Relaxed point defects in ZnGaON (Pmc21)

Each is one defect in a periodic cell, named by the atoms that it adds and removes. Nearby atoms may have rearranged, and its site needn't be the most stable one. Unless it was free, the lattice is the bulk crystal's, which may come from another functional.

Ga in place of one N atom (Ga17N15O16Zn16, charge -1, atomic moments summing to 0.7 μB), loosely relaxed in r2SCAN:
64
Lattice="-6.406 5.5924 5.1996 -6.406 5.5924 -5.1996 -6.406 -5.5924 5.1996" pbc="T T T"
Zn -9.562 4.784 -2.61
Zn -6.409 4.346 -2.531
O -11.173 1.98 -0.832
O -8.009 1.934 -0.725
O -4.8 1.934 -0.726
N -9.608 4.57 -0.651
O -11.23 7.521 -0.696
N -6.404 4.555 -0.574
Ga -11.2 3.745 -0.056
Ga -8.033 3.743 -0.067
Ga -4.774 3.743 -0.067
Ga -11.232 9.348 -0.061
Zn -6.404 0.869 0.009
Zn -9.648 6.42 0.015
Zn -9.665 0.902 0.059
Zn -3.146 0.902 0.059
Zn -12.811 6.438 0.051
Ga -12.809 0.85 1.837
O -8.008 3.654 1.849
O -4.801 3.654 1.849
O -8.005 -1.878 1.888
O -4.804 -1.879 1.887
O -14.514 3.758 1.875
O -11.105 3.765 1.874
O -14.479 9.12 1.855
O -11.147 9.122 1.855
N -6.404 1.006 1.972
N -9.467 1.061 2.005
N -3.342 1.061 2.005
N -12.81 6.565 2.017
N -9.588 6.582 1.97
Zn -6.404 4.743 2.439
Zn -9.653 -0.808 2.589
Zn -6.404 -0.839 2.649
Ga -14.604 1.938 2.643
Ga -11.016 1.945 2.636
Ga -7.925 1.872 2.577
Ga -4.884 1.873 2.577
Zn -12.811 4.655 2.6
Ga -14.435 7.339 2.556
Ga -11.186 7.341 2.556
Zn -9.534 4.759 2.653
O -8.04 -3.615 4.37
N -6.405 4.436 4.377
N -9.605 -1.023 4.549
O -7.985 1.928 4.503
N -6.405 -1.021 4.611
O -14.526 2.014 4.613
O -11.095 2.014 4.61
N -16.047 4.624 4.616
N -12.81 4.59 4.581
N -9.573 4.624 4.616
Zn -6.403 -4.805 4.764
Ga -8.013 -1.849 5.144
Zn -12.81 0.926 5.066
Ga -7.983 3.755 5.138
Zn -9.567 0.827 5.212
Ga -14.431 3.83 5.173
Ga -11.189 3.829 5.172
N -12.81 1.059 7.113
N -9.626 0.987 7.168
Ga -14.426 1.89 7.642
Ga -11.193 1.889 7.641
Zn -9.679 -0.835 7.852

Ga in place of one Zn atom (Ga17N16O16Zn15, charge +1), loosely relaxed in r2SCAN:
64
Lattice="-6.406 5.5924 5.1996 -6.406 5.5924 -5.1996 -6.406 -5.5924 5.1996" pbc="T T T"
O -8.002 3.659 -3.336
O -4.809 3.659 -3.336
Zn -6.405 4.731 -2.599
O -11.29 1.896 -0.699
O -8.01 1.949 -0.733
O -4.797 1.949 -0.733
O -11.221 7.561 -0.73
N -9.613 4.567 -0.626
N -6.403 4.587 -0.637
Ga -11.214 3.771 -0.056
Ga -8.002 3.76 -0.067
Ga -4.805 3.759 -0.067
Ga -11.194 9.356 -0.06
Zn -9.565 0.848 0.009
Zn -3.243 0.848 0.01
Zn -6.404 0.858 0.003
Zn -12.811 6.452 0.003
Zn -9.612 6.45 -0.002
O -8.008 -1.948 1.866
O -4.803 -1.949 1.867
N -12.809 1.02 1.888
O -14.409 3.646 1.867
O -11.214 3.645 1.868
O -8 3.656 1.871
O -4.811 3.655 1.871
N -9.603 1.015 1.974
N -6.404 1.016 1.973
N -3.203 1.015 1.974
N -12.809 6.61 1.972
N -9.608 6.614 1.974
Ga -14.424 1.845 2.528
Ga -11.195 1.844 2.529
Ga -8 1.842 2.533
Ga -4.807 1.841 2.533
Ga -14.406 7.436 2.531
Ga -11.212 7.436 2.531
Zn -9.604 -0.86 2.603
Zn -6.405 -0.856 2.596
Zn -3.206 -0.86 2.603
Zn -12.811 4.742 2.607
Zn -9.609 4.738 2.598
Zn -6.404 4.727 2.586
O -14.403 1.935 4.45
O -7.923 -3.696 4.499
O -11.218 1.935 4.451
O -7.993 1.97 4.469
N -9.6 -1.025 4.573
N -6.404 -1.017 4.568
N -16.008 4.579 4.567
N -12.809 4.578 4.573
N -9.611 4.58 4.567
N -6.403 4.665 4.601
Ga -8 -1.823 5.143
Ga -14.406 3.75 5.127
Ga -11.212 3.75 5.128
Ga -8.019 3.765 5.14
Ga -6.404 -4.703 5.181
Zn -12.81 0.857 5.208
Zn -9.603 0.858 5.198
N -12.809 1.012 7.183
N -9.604 1.022 7.174
Ga -14.412 1.839 7.712
Ga -11.206 1.839 7.713
Zn -9.607 -0.854 7.797

O in place of one N atom (Ga40N39O41Zn40, charge +1), relaxed in r2SCAN:
160
Lattice="12.8119 0 0 6.406 5.5924 -10.3991 6.406 11.1848 5.1996" pbc="T T T"
O 11.204 9.232 -8.531
O 14.426 9.232 -8.531
O 17.648 9.224 -8.534
O 20.791 9.227 -8.533
N 9.593 6.591 -8.44
N 12.812 6.603 -8.433
N 16.03 6.591 -8.441
O 19.218 6.642 -8.41
Ga 11.211 7.425 -7.871
Ga 14.414 7.425 -7.871
Zn 6.402 4.634 -7.802
Zn 9.621 4.718 -7.79
Zn 12.813 4.727 -7.793
Zn 16.002 4.719 -7.791
Ga 8.062 7.469 -7.843
Ga 17.562 7.467 -7.843
Zn 9.614 10.333 -7.799
Zn 12.817 10.323 -7.8
Zn 16.019 10.334 -7.797
Zn 19.218 10.361 -7.781
O 7.985 7.532 -5.949
O 11.201 7.53 -5.942
O 14.421 7.529 -5.942
O 17.64 7.53 -5.948
O 11.211 13.123 -5.931
O 14.412 13.121 -5.93
O 17.616 13.124 -5.931
O 20.82 13.125 -5.932
N 6.403 4.596 -5.849
N 9.607 4.577 -5.825
N 12.81 4.574 -5.824
N 16.012 4.577 -5.825
N 9.604 10.158 -5.832
N 12.811 10.157 -5.831
N 16.018 10.157 -5.831
N 19.216 10.171 -5.821
Ga 4.801 3.756 -5.268
Ga 8.006 3.756 -5.268
Ga 11.209 3.753 -5.263
Ga 14.41 3.753 -5.263
Ga 11.208 9.341 -5.269
Ga 14.413 9.34 -5.269
Ga 8.003 9.356 -5.255
Ga 17.619 9.354 -5.254
Ga 14.423 14.923 -5.272
Ga 17.617 14.931 -5.265
Ga 20.813 14.932 -5.266
Ga 24.006 14.926 -5.273
Zn 6.409 6.442 -5.163
Zn 9.611 6.447 -5.192
Zn 12.809 6.45 -5.203
Zn 16.011 6.446 -5.19
Zn 9.606 12.034 -5.197
Zn 12.812 12.029 -5.197
Zn 16.02 12.033 -5.196
Zn 19.22 12.048 -5.188
O 11.213 3.649 -3.327
O 14.417 3.648 -3.326
O 4.812 3.651 -3.338
O 8.004 3.652 -3.338
O 8.007 9.239 -3.329
O 11.21 9.242 -3.336
O 14.418 9.241 -3.336
O 17.62 9.239 -3.329
O 11.21 14.839 -3.333
O 14.41 14.84 -3.332
O 17.616 14.831 -3.329
O 20.819 14.831 -3.33
N 6.407 6.608 -3.212
N 9.608 6.612 -3.228
N 12.812 6.614 -3.234
N 16.018 6.612 -3.227
N 9.607 12.2 -3.227
N 12.812 12.201 -3.228
N 16.016 12.201 -3.226
N 19.218 12.2 -3.22
Ga 4.809 1.84 -2.669
Ga 8.005 1.84 -2.669
Ga 11.209 1.843 -2.667
Ga 14.419 1.842 -2.665
Ga 8.011 7.432 -2.656
Ga 11.212 7.434 -2.669
Ga 14.413 7.434 -2.668
Ga 17.616 7.432 -2.656
Ga 11.208 13.01 -2.663
Ga 14.415 13.01 -2.662
Ga 17.617 13.02 -2.658
Ga 20.818 13.02 -2.659
Zn 6.409 4.731 -2.586
Zn 9.61 4.737 -2.602
Zn 12.817 4.743 -2.607
Zn 16.023 4.738 -2.602
Zn 9.614 10.325 -2.593
Zn 12.817 10.321 -2.599
Zn 16.018 10.325 -2.593
Zn 19.222 10.328 -2.588
O 1.589 1.944 -0.707
O 4.802 1.944 -0.732
O 8.006 1.945 -0.733
O 11.219 1.946 -0.709
O 8.006 7.539 -0.727
O 11.206 7.539 -0.736
O 14.413 7.539 -0.736
O 17.616 7.539 -0.727
O 11.215 13.133 -0.731
O 14.413 13.133 -0.73
O 17.619 13.127 -0.723
O 20.822 13.128 -0.724
N 6.403 4.573 -0.62
N 9.607 4.577 -0.628
N 12.81 4.588 -0.632
N 16.012 4.577 -0.628
N 9.605 10.17 -0.622
N 12.809 10.167 -0.629
N 16.013 10.17 -0.622
N 19.216 10.17 -0.618
Zn 12.808 0.868 -0.108
Ga 4.8 3.754 -0.066
Ga 8.006 3.755 -0.066
Ga 11.211 3.773 -0.076
Ga 14.408 3.773 -0.075
Ga 8.005 9.35 -0.06
Ga 11.207 9.348 -0.068
Ga 14.41 9.348 -0.068
Ga 17.614 9.35 -0.06
Zn 3.215 0.848 -0.018
Zn 6.404 0.852 -0.008
Zn 9.592 0.852 -0.019
Zn 6.405 6.452 0.002
Zn 9.608 6.456 -0.001
Zn 12.808 6.466 -0.003
Zn 16.012 6.457 -0.001
Zn 9.613 12.042 0.011
Zn 12.814 12.037 0.005
Zn 16.017 12.042 0.01
Zn 19.223 12.041 0.017
O 8.003 9.239 1.878
O 11.21 9.242 1.867
O 14.415 9.242 1.867
O 17.623 9.239 1.878
N 6.405 6.603 1.973
N 9.61 6.606 1.97
N 12.81 6.62 1.968
N 16.012 6.607 1.97
N 9.609 12.202 1.983
N 12.813 12.2 1.974
N 16.017 12.204 1.983
N 19.22 12.197 1.997
Ga 4.804 7.424 2.532
Ga 8.006 7.423 2.532
Ga 11.207 7.437 2.534
Ga 14.414 7.436 2.533
Zn 9.613 10.32 2.598
Zn 12.814 10.322 2.601
Zn 16.015 10.321 2.597
Zn 19.221 10.316 2.611
N 6.403 10.169 4.612
N 9.609 10.16 4.57
N 12.808 10.162 4.571
N 16.008 10.163 4.569

N in place of one O atom (Ga40N41O39Zn40, charge -1), relaxed in r2SCAN:
160
Lattice="12.8119 0 0 6.406 5.5924 -10.3991 6.406 11.1848 5.1996" pbc="T T T"
O 20.818 9.249 -8.551
N 9.607 6.614 -8.463
N 19.218 6.613 -8.462
O 11.209 9.245 -8.53
O 14.416 9.243 -8.525
O 17.621 9.243 -8.531
N 12.81 6.617 -8.426
N 16.016 6.616 -8.425
Ga 11.194 7.428 -7.862
Ga 14.414 7.432 -7.861
Ga 17.632 7.427 -7.861
Zn 12.807 4.744 -7.795
Zn 16.022 4.743 -7.795
Zn 6.409 4.766 -7.782
Zn 9.605 4.767 -7.783
Ga 8.006 7.427 -7.793
Zn 9.59 10.317 -7.784
Zn 12.81 10.326 -7.796
Zn 16.027 10.327 -7.797
Zn 19.236 10.321 -7.786
N 8.006 7.51 -5.907
O 11.236 7.547 -5.937
O 14.413 7.54 -5.929
O 17.589 7.544 -5.935
O 11.213 13.139 -5.931
O 14.415 13.129 -5.932
O 17.615 13.14 -5.93
O 20.82 13.146 -5.93
N 6.396 4.57 -5.817
N 9.616 4.571 -5.817
N 12.811 4.578 -5.826
N 16.012 4.577 -5.826
N 9.607 10.2 -5.814
N 12.813 10.175 -5.825
N 16.015 10.174 -5.825
N 19.219 10.2 -5.815
Ga 4.803 3.76 -5.263
Ga 8.006 3.768 -5.267
Ga 11.208 3.76 -5.263
Ga 14.411 3.759 -5.269
Ga 8.007 9.285 -5.291
Ga 11.199 9.352 -5.276
Ga 14.413 9.351 -5.271
Ga 17.628 9.35 -5.276
Ga 14.409 14.942 -5.263
Ga 17.608 14.948 -5.262
Ga 24.022 14.947 -5.263
Ga 20.814 14.951 -5.262
Zn 6.483 6.487 -5.207
Zn 9.528 6.487 -5.208
Zn 12.798 6.459 -5.204
Zn 16.024 6.458 -5.202
Zn 12.811 12.045 -5.194
Zn 16.021 12.044 -5.193
Zn 9.607 12.051 -5.187
Zn 19.223 12.051 -5.187
O 4.802 3.645 -3.329
O 8.01 3.646 -3.327
O 11.218 3.646 -3.329
O 14.417 3.65 -3.337
O 11.216 9.241 -3.333
O 14.417 9.243 -3.332
O 17.618 9.239 -3.332
O 8.01 9.252 -3.309
O 11.213 14.839 -3.331
O 14.412 14.84 -3.33
O 17.612 14.841 -3.329
O 20.819 14.843 -3.329
N 6.396 6.594 -3.203
N 9.618 6.595 -3.205
N 12.815 6.61 -3.23
N 16.012 6.609 -3.228
N 9.609 12.212 -3.216
N 12.812 12.205 -3.223
N 16.015 12.205 -3.222
N 19.217 12.212 -3.215
Ga 4.805 1.838 -2.67
Ga 8.01 1.84 -2.665
Ga 11.214 1.839 -2.67
Ga 14.415 1.84 -2.678
Ga 8.007 7.43 -2.684
Ga 11.21 7.427 -2.671
Ga 14.413 7.432 -2.669
Ga 17.617 7.426 -2.669
Ga 11.212 13.031 -2.662
Ga 14.413 13.032 -2.664
Ga 17.614 13.031 -2.661
Ga 20.819 13.031 -2.661
Zn 6.407 4.729 -2.592
Zn 9.614 4.731 -2.592
Zn 12.816 4.737 -2.601
Zn 16.02 4.737 -2.6
Zn 9.608 10.324 -2.609
Zn 12.815 10.325 -2.602
Zn 16.024 10.324 -2.602
Zn 19.229 10.323 -2.608
O 1.597 1.948 -0.754
O 4.803 1.947 -0.741
O 8.007 1.943 -0.731
O 11.206 1.947 -0.741
O 8.005 7.532 -0.73
O 11.215 7.536 -0.729
O 14.412 7.537 -0.733
O 17.607 7.536 -0.728
O 11.209 13.127 -0.728
O 14.415 13.13 -0.73
O 17.62 13.127 -0.727
O 20.821 13.13 -0.726
N 6.402 4.568 -0.619
N 9.606 4.568 -0.619
N 12.808 4.574 -0.633
N 16.011 4.573 -0.633
N 9.608 10.166 -0.63
N 12.81 10.17 -0.628
N 16.011 10.17 -0.628
N 19.214 10.165 -0.629
Ga 14.409 3.749 -0.064
Ga 4.797 3.753 -0.061
Ga 8.004 3.752 -0.059
Ga 11.211 3.753 -0.062
Ga 8.005 9.34 -0.079
Ga 11.208 9.344 -0.071
Ga 14.41 9.347 -0.069
Ga 17.612 9.344 -0.071
Zn 3.191 0.861 -0.012
Zn 6.398 0.867 0.007
Zn 9.613 0.865 0.008
Zn 12.814 0.859 -0.011
Zn 6.403 6.449 -0.005
Zn 9.605 6.449 -0.005
Zn 12.811 6.445 0.003
Zn 16.01 6.444 0.003
Zn 9.612 12.038 -0.003
Zn 12.815 12.046 0.002
Zn 16.014 12.046 0.002
Zn 19.219 12.038 -0.003
O 8.009 9.238 1.86
O 11.215 9.242 1.865
O 14.415 9.243 1.867
O 17.615 9.24 1.865
N 6.404 6.61 1.97
N 9.61 6.61 1.97
N 12.812 6.611 1.972
N 16.012 6.608 1.973
N 9.611 12.198 1.967
N 12.814 12.2 1.973
N 16.016 12.2 1.973
N 19.219 12.198 1.967
Ga 4.801 7.427 2.535
Ga 8.006 7.43 2.532
Ga 11.211 7.43 2.535
Ga 14.413 7.43 2.536
Zn 9.61 10.321 2.595
Zn 12.814 10.325 2.604
Zn 16.019 10.325 2.603
Zn 19.222 10.321 2.594
N 6.404 10.165 4.561
N 9.601 10.166 4.561
N 12.805 10.176 4.575
N 16.013 10.175 4.574
